Relaxed point defects in LaPtGa2 (Cmcm)

Each is one defect in a periodic cell, named by the atoms that it adds and removes. Nearby atoms may have rearranged, and its site needn't be the most stable one. Unless it was free, the lattice is the bulk crystal's, which may come from another functional.

One interstitial H atom (Ga16HLa8Pt8), relaxed in r2SCAN with the lattice free:
33
Lattice="8.9121 0.0072 0 -11.1468 -8.148 0 22.2803 0.0181 -9.2441" pbc="T T T"
Pt 17.853 -5.767 -9.151
Pt 22.335 -5.779 -9.169
La 22.302 -0.027 -9.178
La 26.752 -0.007 -9.226
Ga 17.859 -3.184 -8.253
Ga 22.295 -3.192 -8.26
H 11.613 -7.357 -6.905
Ga 8.875 -7.094 -6.905
Ga 13.416 -7.089 -6.905
La 11.166 -4.926 -6.905
La 15.608 -4.871 -6.905
Ga 15.78 -1.594 -6.905
Ga 19.994 -1.537 -6.905
Ga 17.859 -3.184 -5.557
Ga 13.383 -3.2 -5.55
Pt 8.941 -5.775 -4.658
Pt 4.511 -5.793 -4.64
La 13.389 -0.034 -4.631
La 17.84 -0.015 -4.583
Pt 11.169 -2.392 -4.52
Pt 15.609 -2.391 -4.522
Ga 2.267 -4.998 -3.647
Ga 6.726 -4.98 -3.636
Ga 0.024 -6.67 -2.292
Ga 4.48 -6.667 -2.273
La 4.491 -3.288 -2.283
La 8.947 -3.285 -2.283
Ga 6.713 -1.082 -2.285
Ga 11.17 -1.079 -2.28
Ga -2.189 -5.002 -0.918
Ga 2.27 -4.983 -0.93
Pt -2.199 -2.403 -0.045
Pt 2.241 -2.402 -0.043
